Relaxed surfaces of MnY2O5 (C2/m)

Miller indices refer to the conventional cell with roughly a = 11.3 Å, b = 5.7 Å, c = 6.3 Å, beta = 84.5°. A slab's termination, or an adsorbate's site, needn't be the most stable one. Unless it was free, the lattice is the bulk crystal's, which may come from another functional.

A (001) slab (8 Mn, 40 O and 16 Y atoms), relaxed in PBEsol with the first 26 atoms held:
64
Lattice="6.3111 0 0 -1.1933 10.1473 0 0 0 26.7613" pbc="T T F"
O 5.332 0.494 11.781
O 1.58 5.567 11.781
O 0.431 2.965 11.914
O 2.99 8.038 11.914
Mn 4.959 2.262 12.313
Mn -0.064 4.815 12.313
Mn 1.207 7.336 12.313
Mn 2.494 9.889 12.313
O 3.179 1.58 12.71
O -0.574 6.653 12.71
O 4.611 4.039 12.83
O 0.859 9.113 12.83
Y 1.45 2.451 13.932
Y 4.009 7.525 13.932
O 5.571 1.979 14.099
O 0.527 4.492 14.099
O 1.819 7.053 14.099
O 3.086 9.566 14.099
Y 4.9 3.893 15.2
Y 1.148 8.967 15.2
O 1.433 0.878 15.45
O 2.705 3.4 15.45
O 3.992 5.952 15.45
O 5.264 8.473 15.45
Y 5.548 0.385 15.708
Y 1.796 5.458 15.708
Y 0.748 2.805 7.626
Y 3.307 7.878 7.626
O 5.059 2.303 7.892
O -0.038 4.711 7.892
O 1.306 7.376 7.892
O 2.521 9.785 7.892
Y 4.433 4.129 9.011
Y 0.681 9.203 9.011
O 0.943 1.14 9.051
O 2.203 3.637 9.051
O 3.502 6.214 9.051
O 4.762 8.71 9.051
Y 5.008 0.657 9.378
Y 1.256 5.731 9.378
O 3.066 0.074 10.557
Y 2.137 2.104 10.645
O 4.322 2.565 10.557
O 5.625 5.148 10.557
Y 4.696 7.178 10.645
O 0.57 7.639 10.557
O 4.828 2.309 16.778
O -0.179 4.893 16.778
O 1.076 7.383 16.778
O 2.38 9.967 16.778
Y 2.598 1.872 17.121
Y 5.157 6.946 17.121
O 5.878 0.218 18.029
O 2.126 5.292 18.029
O 0.892 2.732 18.133
O 3.45 7.806 18.133
Mn 5.465 2.032 18.43
Mn 0.421 4.545 18.43
Mn 1.713 7.106 18.43
Mn 2.98 9.619 18.43
O 3.865 1.234 18.966
O 0.112 6.307 18.966
O 5.265 3.71 19.095
O 1.513 8.783 19.095

A (310) slab (16 Mn, 80 O and 32 Y atoms, net moment 0.5 μB), relaxed in PBEsol:
128
Lattice="10.2172 0 0 -0.6507 12.6018 0 0 0 27.7976" pbc="T T F"
O 0.954 3.697 7.421
O 0.626 10.412 7.82
O 2.72 6.522 7.974
Y 2.744 4.466 8.123
O 4.501 3.119 8.247
O 4.343 9.448 8.284
O 2.323 0.107 8.455
O 8.074 1.859 8.582
Y 2.701 10.753 8.591
Mn 0.025 11.932 8.62
O 7.915 8.104 8.711
O 6.139 12.042 8.906
Y 6.477 3.417 9.017
O 6.446 5.797 8.999
Y 6.306 9.643 9.004
Y -0.073 2.99 9.064
Mn 8.403 0.265 9.227
Y -0.266 8.908 9.152
Mn 8.221 6.397 9.317
O 8.622 11.01 9.32
O 10.162 0.78 9.445
Y 3.588 1.564 9.503
O 8.551 4.516 9.481
O -0.32 6.722 9.474
Y 3.466 7.696 9.459
O 2.096 3.15 9.857
O 1.885 9.237 9.865
O 5.79 1.621 10.237
O 5.575 7.939 10.291
O 3.678 11.994 10.324
O 4.05 5.696 10.467
Mn 5.826 6.098 10.728
Mn 5.473 12.408 10.668
O 8.026 0.227 11.009
O 6.032 10.568 11.006
O 6.263 4.259 11.073
O 7.739 6.521 11.073
O 9.662 9.209 11.339
O 9.96 3.002 11.432
Y 8.159 10.726 11.716
O 3.464 1.512 11.752
Y 8.404 4.421 11.774
O 3.206 7.796 11.832
O 1.397 11.77 11.983
Y 1.897 3.16 12.064
O 1.741 5.531 12.099
Y 1.624 9.368 12.086
Mn 3.551 6.001 12.249
Mn 3.178 12.292 12.172
Y 5.44 2.569 12.317
Y 5.161 8.879 12.308
O 5.635 0.187 12.414
O 5.358 6.502 12.489
Y 9.213 1.344 12.649
O 3.571 10.461 12.616
O 3.88 4.154 12.689
Y 8.886 7.619 12.703
O 7.607 2.808 12.983
O 7.336 9.149 12.985
O 1.117 1.41 13.33
O 0.776 7.73 13.387
O 9.159 11.83 13.365
O 9.488 5.531 13.485
Mn 0.812 12.188 13.734
Mn 1.158 5.884 13.826
O 2.712 12.546 14.055
O 1.515 4.062 14.219
O 3.041 6.25 14.178
O 1.206 10.345 14.159
O 5.253 2.679 14.563
O 4.868 8.927 14.567
Y 3.316 10.459 14.834
O 8.973 1.319 14.853
Y 3.639 4.135 14.888
O 8.638 7.613 14.925
O 6.855 11.582 15.075
Y 7.418 2.906 15.233
O 7.239 5.298 15.169
Y 7.044 9.189 15.248
Mn 8.652 12.073 15.294
Mn 9.049 5.784 15.369
Y 0.741 2.307 15.492
Y 0.363 8.709 15.465
O 0.249 12.553 15.468
O 0.61 6.324 15.59
O 8.994 10.28 15.715
Y 4.451 1.063 15.763
O 9.397 3.961 15.795
Y 4.038 7.355 15.838
O 2.897 2.485 16.118
O 2.543 8.882 16.213
O 6.587 1.21 16.473
O 4.819 5.238 16.527
O 4.443 11.559 16.461
O 6.16 7.502 16.552
Mn 6.338 11.968 16.842
Mn 6.701 5.652 16.91
O 8.132 12.375 17.063
O 8.517 6.076 17.215
O 7.066 3.848 17.315
O 6.62 10.138 17.256
O 0.553 2.332 17.704
O 0.103 8.859 17.685
O 4.316 0.959 18.049
Y 9.272 3.92 18.045
Y 8.733 10.4 18.096
O 2.723 4.695 18.187
O 3.597 7.068 18.241
O 2.302 11.369 18.182
Mn 3.985 11.692 18.218
Mn 4.495 5.196 18.314
Y 2.264 9.181 18.403
Y 6.394 2.037 18.537
Y 2.727 2.479 18.493
Y 5.895 8.439 18.552
O 5.795 12.296 18.586
O 6.081 6.054 18.674
O 4.304 9.972 18.816
Mn 1.964 6.164 18.942
Y 9.493 7.332 18.931
O 4.806 3.599 18.962
O 0.321 5.383 19.086
O 8.368 2.375 19.312
O 7.866 8.643 19.262
Y 10.122 1.034 19.453
O 9.47 11.582 19.579
O 1.353 7.675 19.728
O 1.704 1.793 20.145

A (001) slab (8 Mn, 40 O and 16 Y atoms), relaxed in PBEsol with the first 26 atoms held:
64
Lattice="6.3111 0 0 -1.1933 10.1473 0 0 0 26.7716" pbc="T T F"
Y 4.9 3.893 11.069
Y 1.148 8.967 11.069
O 1.433 0.878 11.319
O 2.705 3.4 11.319
O 3.992 5.952 11.319
O 5.264 8.473 11.319
Y 5.548 0.385 11.578
Y 1.796 5.458 11.578
O 4.875 2.299 12.677
O -0.143 4.862 12.677
O 1.123 7.372 12.677
O 2.416 9.935 12.677
Y 2.683 1.829 12.84
Y 5.242 6.903 12.84
O 5.859 0.228 13.932
O 2.107 5.302 13.932
O 0.958 2.699 14.065
O 3.517 7.773 14.065
Mn 5.486 1.997 14.464
Mn 0.462 4.55 14.464
Mn 1.734 7.07 14.464
Mn 3.021 9.623 14.464
O 3.706 1.314 14.86
O -0.047 6.388 14.86
O 5.138 3.774 14.981
O 1.386 8.847 14.981
O 5.153 0.584 7.633
O 1.401 5.658 7.633
O 0.275 3.043 7.818
O 2.834 8.117 7.818
Mn 4.975 2.238 8.343
Mn -0.035 4.818 8.343
Mn 1.223 7.311 8.343
Mn 2.524 9.891 8.343
O 3.236 1.551 8.608
O -0.516 6.625 8.608
O 4.575 4.058 8.759
O 0.823 9.131 8.759
Y 1.537 2.407 9.65
Y 4.096 7.481 9.65
O 5.617 1.971 9.996
O 0.562 4.46 9.996
O 1.865 7.045 9.996
O 3.121 9.533 9.996
Y 1.996 2.176 16.126
Y 4.555 7.249 16.126
O -0.186 1.712 16.221
O 1.072 4.206 16.221
O 2.373 6.785 16.221
O 3.63 9.279 16.221
Y 5.441 3.621 17.398
Y 1.688 8.695 17.398
O 1.935 0.641 17.721
O 3.195 3.137 17.721
O 4.494 5.714 17.721
O -0.558 8.211 17.721
Y 6.017 0.149 17.767
Y 2.265 5.222 17.767
O 5.39 1.976 18.884
O 0.422 4.64 18.884
O 1.637 7.05 18.884
O 2.981 9.714 18.884
Y 3.389 1.474 19.147
Y -0.363 6.547 19.147

A (112) slab (16 Mn, 80 O and 32 Y atoms), relaxed in PBEsol with the first 54 atoms held:
128
Lattice="11.7292 0 0 -0.7188 12.6003 0 0 0 26.3762" pbc="T T F"
O 0.192 1.804 11.113
O -0.168 8.104 11.113
Y 9.681 2.35 11.212
Y 9.322 8.65 11.212
Y 6.215 1.806 11.326
Y 5.855 8.106 11.326
Mn 2.937 3.861 11.413
Mn 2.578 10.161 11.413
Y 11.378 5.898 11.502
Y 11.019 12.198 11.502
Y 7.913 5.358 11.622
Y 7.554 11.659 11.622
O 5.672 5.902 11.721
O 5.313 12.203 11.721
O 7.756 3.151 12.098
O 1.136 4.255 12.069
O 7.397 9.451 12.098
O 0.777 10.555 12.069
O 2.653 2.207 12.266
O 2.294 8.507 12.266
O 9.877 0.419 12.46
O 9.518 6.719 12.46
Mn 0.86 2.454 12.783
Mn 0.5 8.754 12.783
O 3.588 4.491 13.094
O 3.229 10.791 13.094
O 10.792 2.725 13.282
O 10.433 9.025 13.282
O 0.598 0.655 13.484
O 5.703 1.76 13.451
O 0.238 6.955 13.484
O 5.344 8.061 13.451
O 7.432 5.306 13.835
O 7.072 11.606 13.835
Y 5.192 5.853 13.934
Y 4.832 12.153 13.934
Y 1.726 5.309 14.048
Y 1.366 11.609 14.048
Mn 10.537 1.064 14.135
Mn 10.177 7.364 14.135
Y 7.248 3.1 14.224
Y 6.889 9.401 14.224
Y 3.783 2.561 14.344
Y 3.424 8.861 14.344
O 1.542 3.105 14.442
O 1.183 9.405 14.442
O 3.626 0.353 14.82
O 8.736 1.457 14.791
O 3.267 6.653 14.82
O 8.376 7.757 14.791
O 9.893 5.709 14.988
O 9.534 12.01 14.988
O 5.388 3.922 15.182
O 5.029 10.222 15.182
O 0.524 3.901 7.749
O 0.165 10.202 7.749
O 8.482 5.919 7.916
O 8.122 12.219 7.916
O 2.551 1.08 8.022
O 2.192 7.38 8.022
O 4.252 4.543 8.405
O 3.893 10.844 8.405
Y 10.32 4.557 8.542
Y 9.96 10.858 8.542
Y 2.015 5.246 8.556
Y 1.655 11.546 8.556
Y 4.024 2.368 8.758
Y 3.665 8.668 8.758
Mn 7.546 0.086 8.862
Y 0.639 1.983 8.925
Mn 7.186 6.386 8.862
Y 0.279 8.283 8.925
O 10.227 2.509 9.077
O 9.867 8.809 9.077
O 5.645 0.741 9.287
O 5.285 7.041 9.288
O 0.059 6.025 9.365
O -0.301 12.325 9.365
O 6.715 4.855 9.569
O 6.356 11.155 9.569
O 2.286 3.224 9.79
O 1.927 9.524 9.79
Mn 4.886 5.218 10.026
Mn 4.526 11.518 10.026
O 8.08 0.97 10.311
O 7.721 7.27 10.311
O 3.155 5.558 10.577
O 2.796 11.858 10.577
O 4.701 3.419 10.748
O 9.789 4.606 10.721
O 4.341 9.719 10.748
O 9.429 10.906 10.721
Mn 8.14 5.988 15.524
Mn 7.78 12.289 15.524
O 11.113 1.717 15.785
O 10.753 8.017 15.785
O 6.729 0.029 15.936
O 6.369 6.329 15.935
O 1.146 5.211 16.106
O 0.786 11.511 16.106
O 7.851 4.145 16.228
O 7.492 10.446 16.228
O 3.289 2.416 16.631
O 2.93 8.716 16.631
Y 0.949 2.988 16.706
Mn 6.065 4.692 16.707
Y 0.59 9.288 16.706
Mn 5.706 10.992 16.707
Y 9.34 2.491 16.827
Y 8.981 8.791 16.827
Y 10.959 5.978 17.004
Y 10.599 12.279 17.004
Y 2.959 0.172 17.083
Y 2.599 6.473 17.083
O 9.137 0.342 17.178
O 8.778 6.643 17.178
O 4.556 5.398 17.402
O 4.197 11.698 17.402
O 10.81 3.832 17.527
O 10.45 10.132 17.527
O 1.12 1.044 17.78
Mn 3.892 3.658 17.754
O 0.76 7.344 17.78
Mn 3.532 9.959 17.754
O 5.641 3.334 17.866
O 5.282 9.634 17.866
O 2.5 4.372 18.374
O 2.141 10.672 18.374

A (110) slab (12 Mn, 60 O and 24 Y atoms), relaxed in PBEsol:
96
Lattice="8.5427 0 0 -0.0016 9.2886 0 0 0 30.5092" pbc="T T F"
O 7.184 4.078 7.399
O 5.475 1.075 7.833
Mn 6.27 2.756 7.983
Y 7.413 6.107 8.526
O 0.252 7.825 8.513
Y 3.386 1.53 8.592
O 4.728 3.394 8.594
O 1.747 2.867 8.983
O 5.804 7.387 8.95
O 6.931 2.293 9.629
O 2.614 6.732 9.723
Y 6.161 0.023 9.805
O 2.109 0.22 9.846
Y 1.882 4.683 10.087
O 6.277 4.905 10.094
Mn 1.12 7.789 10.079
O 0.176 6.09 10.315
O 4.506 1.573 10.444
Y 0.493 1.718 10.427
Mn 5.38 3.288 10.432
Y 4.632 6.446 10.51
O 8.147 8.935 10.884
O 3.878 4.251 11.02
O 0.676 3.642 11.52
O 5.006 8.362 11.454
Y 3.252 0.406 11.959
Y 7.528 5.099 11.995
O 1.684 7.934 11.969
O 6.027 3.255 12.126
O 1.14 1.121 12.471
O 5.382 5.764 12.568
Mn 0.206 8.749 12.713
Mn 4.469 4.11 12.837
O 3.564 2.433 13.027
O 7.829 7.085 12.98
O 7.234 0.296 13.528
O 2.962 4.922 13.542
Y 1.413 3.079 13.581
Y 5.703 7.782 13.55
O 3.985 9.179 14.031
O 8.275 4.532 14.052
O 0.784 8.591 14.618
O 5.053 3.949 14.667
Y 8.51 6.47 15.037
Y 4.254 1.806 15.073
O 0.179 1.992 15.106
O 4.436 6.641 15.092
Mn 7.804 0.325 15.315
Mn 3.53 4.968 15.333
O 2.63 3.293 15.539
O 6.889 7.946 15.514
Y 7.104 3.474 15.582
Y 2.816 8.13 15.554
O 6.287 1.35 16.01
O 2.01 5.988 15.957
O 3.084 0.755 16.595
O 7.354 5.41 16.571
Y 5.66 6.855 17.039
O 8.384 0.353 17.102
Y 1.362 2.148 17.075
O 4.156 4.996 17.104
O 7.781 2.856 17.642
O 3.511 7.495 17.595
Mn 2.62 5.803 17.774
Mn 6.867 1.188 17.906
O 1.694 4.161 18.059
O 5.929 8.82 18.145
O 1.101 6.656 18.541
O 5.374 2.003 18.641
Y 8.097 4.843 18.629
Y 3.817 0.232 18.663
O 6.405 6.293 19.093
O 2.065 1.564 19.173
O 3.184 5.677 19.597
O 7.478 0.999 19.738
Y 2.437 3.484 20.121
Y 6.589 8.213 20.179
O 2.576 8.352 20.203
O 6.894 3.838 20.29
Mn 1.686 6.65 20.266
Mn 5.947 2.142 20.531
Y 5.181 5.254 20.516
O 0.796 5.019 20.553
O 4.972 0.429 20.766
Y 0.92 0.606 20.81
O 4.457 3.203 20.898
O 0.121 7.635 20.955
O 5.359 7.066 21.627
O 1.253 2.528 21.678
O 2.477 6.48 22.04
Y 3.733 8.398 22.034
O 6.791 2.121 22.114
Y 8.179 3.809 22.086
Mn 0.895 7.103 22.55
O 1.625 8.785 22.774
O 8.424 5.89 23.163
